Relaxed surfaces of ZrGe (Pnma)

Miller indices refer to the conventional cell with roughly a = 7.1 Å, b = 3.9 Å, c = 5.4 Å. A slab's termination, or an adsorbate's site, needn't be the most stable one. Unless it was free, the lattice is the bulk crystal's, which may come from another functional.

A (210) slab (16 Ge and 16 Zr atoms), relaxed in RPBE:
32
Lattice="5.4599 0 0 0 10.6843 0 0 0 23.7887" pbc="T T F"
Ge 4.61 4.854 7.37
Ge 3.58 10.196 7.37
Zr 3.445 2.228 7.832
Zr 4.745 7.571 7.832
Ge 0.791 2.889 7.983
Ge 1.938 8.231 7.983
Zr 0.715 0.082 8.286
Zr 2.014 5.424 8.286
Ge 4.694 1.876 10.208
Ge 3.496 7.218 10.208
Zr 4.736 4.666 10.257
Zr 3.454 10.008 10.257
Zr 2.021 2.502 10.786
Zr 0.709 7.844 10.786
Ge 1.853 5.28 11.013
Ge 0.877 10.623 11.013
Ge 3.606 4.302 12.775
Ge 4.583 9.644 12.775
Zr 4.751 1.738 13.002
Zr 3.439 7.08 13.002
Zr 0.724 4.916 13.532
Zr 2.006 10.258 13.532
Ge 1.964 2.364 13.581
Ge 0.766 7.706 13.581
Zr 3.445 4.158 15.503
Zr 4.744 9.5 15.503
Ge 3.521 1.351 15.806
Ge 4.668 6.693 15.806
Zr 0.715 2.011 15.957
Zr 2.015 7.353 15.957
Ge 0.85 4.728 16.419
Ge 1.88 10.07 16.419

A (210) slab with O added as an adsorbate (32 Ge, 1 O and 32 Zr atoms), relaxed in RPBE with the first 32 atoms held:
65
Lattice="-10.9197 0 0 -5.4599 -10.6843 0 0 0 23.7887" pbc="T T F"
Ge -11.77 -5.83 6.12
Ge -6.31 -5.83 6.12
Ge -7.34 -0.488 6.12
Ge -1.88 -0.488 6.12
Zr -12.935 -8.456 6.582
Zr -7.475 -8.456 6.582
Zr -11.634 -3.114 6.582
Zr -6.175 -3.114 6.582
Ge -10.128 -7.796 6.733
Ge -4.668 -7.796 6.733
Ge -8.981 -2.454 6.733
Ge -3.521 -2.454 6.733
Zr -15.664 -10.602 7.036
Zr -10.204 -10.602 7.036
Zr -8.905 -5.26 7.036
Zr -3.445 -5.26 7.036
Ge -11.686 -8.809 8.958
Ge -6.226 -8.809 8.958
Zr -11.644 -6.019 9.007
Zr -6.184 -6.019 9.007
Ge -7.424 -3.466 8.958
Ge -1.964 -3.466 8.958
Zr -7.466 -0.676 9.007
Zr -2.006 -0.676 9.007
Zr -14.359 -8.183 9.536
Zr -8.899 -8.183 9.536
Zr -10.211 -2.84 9.536
Zr -4.751 -2.84 9.536
Ge -9.066 -5.404 9.763
Ge -3.606 -5.404 9.763
Ge -10.043 -0.062 9.763
Ge -4.583 -0.062 9.763
Ge -12.773 -6.378 11.521
Ge -7.308 -6.386 11.522
Ge -6.329 -1.047 11.515
Ge -0.869 -1.037 11.557
Zr -6.157 -8.948 11.747
Zr -7.478 -3.608 11.75
Zr -11.628 -8.945 11.756
Zr -2.035 -3.59 11.757
Ge -14.411 -8.322 12.33
Ge -8.953 -8.325 12.331
Zr -10.185 -5.765 12.276
Zr -4.73 -5.77 12.282
Ge -10.15 -2.973 12.315
Ge -4.699 -2.988 12.343
Zr -8.9 -0.422 12.278
Zr -3.465 -0.426 12.28
Zr -12.938 -6.545 14.243
Zr -7.458 -6.508 14.246
Zr -6.219 -1.221 14.245
Ge -11.641 -4.079 14.409
Zr -0.796 -1.231 14.352
Ge -12.866 -9.346 14.544
Ge -7.399 -9.288 14.485
Ge -6.236 -4.005 14.568
Zr -4.751 -8.667 14.708
Zr -10.219 -8.616 14.721
Zr -8.894 -3.32 14.696
Zr -3.399 -3.257 14.762
Ge -10.027 -5.949 15.183
Ge -4.588 -5.94 15.188
Ge -9.086 -0.61 15.176
Ge -3.808 -0.464 15.209
O -2.345 -1.709 15.767

A (210) slab with O added as an adsorbate (32 Ge, 1 O and 32 Zr atoms), relaxed in RPBE with the first 32 atoms held:
65
Lattice="-10.9197 0 0 -5.4599 -10.6843 0 0 0 23.7887" pbc="T T F"
Ge -11.77 -5.83 6.12
Ge -6.31 -5.83 6.12
Ge -7.34 -0.488 6.12
Ge -1.88 -0.488 6.12
Zr -12.935 -8.456 6.582
Zr -7.475 -8.456 6.582
Zr -11.634 -3.114 6.582
Zr -6.175 -3.114 6.582
Ge -10.128 -7.796 6.733
Ge -4.668 -7.796 6.733
Ge -8.981 -2.454 6.733
Ge -3.521 -2.454 6.733
Zr -15.664 -10.602 7.036
Zr -10.204 -10.602 7.036
Zr -8.905 -5.26 7.036
Zr -3.445 -5.26 7.036
Ge -11.686 -8.809 8.958
Ge -6.226 -8.809 8.958
Zr -11.644 -6.019 9.007
Zr -6.184 -6.019 9.007
Ge -7.424 -3.466 8.958
Ge -1.964 -3.466 8.958
Zr -7.466 -0.676 9.007
Zr -2.006 -0.676 9.007
Zr -14.359 -8.183 9.536
Zr -8.899 -8.183 9.536
Zr -10.211 -2.84 9.536
Zr -4.751 -2.84 9.536
Ge -9.066 -5.404 9.763
Ge -3.606 -5.404 9.763
Ge -10.043 -0.062 9.763
Ge -4.583 -0.062 9.763
Ge -12.788 -6.391 11.497
Ge -7.32 -6.389 11.532
Ge -6.337 -1.042 11.529
Ge -0.854 -1.05 11.588
Zr -11.596 -8.941 11.717
Zr -7.482 -3.608 11.747
Zr -2.049 -3.6 11.722
Zr -6.161 -8.958 11.759
Ge -14.411 -8.328 12.304
Ge -8.938 -8.327 12.32
Zr -10.201 -5.781 12.264
Zr -4.748 -5.775 12.285
Ge -4.712 -2.986 12.334
Zr -8.897 -0.432 12.336
Zr -3.451 -0.434 12.27
Ge -10.147 -2.981 12.357
Zr -12.964 -6.542 14.211
Zr -7.472 -6.549 14.263
Zr -6.186 -1.187 14.269
Ge -12.773 -9.263 14.392
Ge -11.806 -4.117 14.352
Zr -11.532 -1.276 14.473
Ge -7.352 -9.362 14.58
Ge -6.278 -3.999 14.585
Zr -10.151 -8.667 14.705
Zr -4.691 -8.678 14.718
Zr -3.463 -3.348 14.705
Zr -9 -3.276 14.795
Ge -10.084 -5.958 15.157
Ge -4.616 -5.951 15.177
Ge -3.571 -0.623 15.165
Ge -8.836 -0.404 15.315
O -10.27 -2.099 15.867
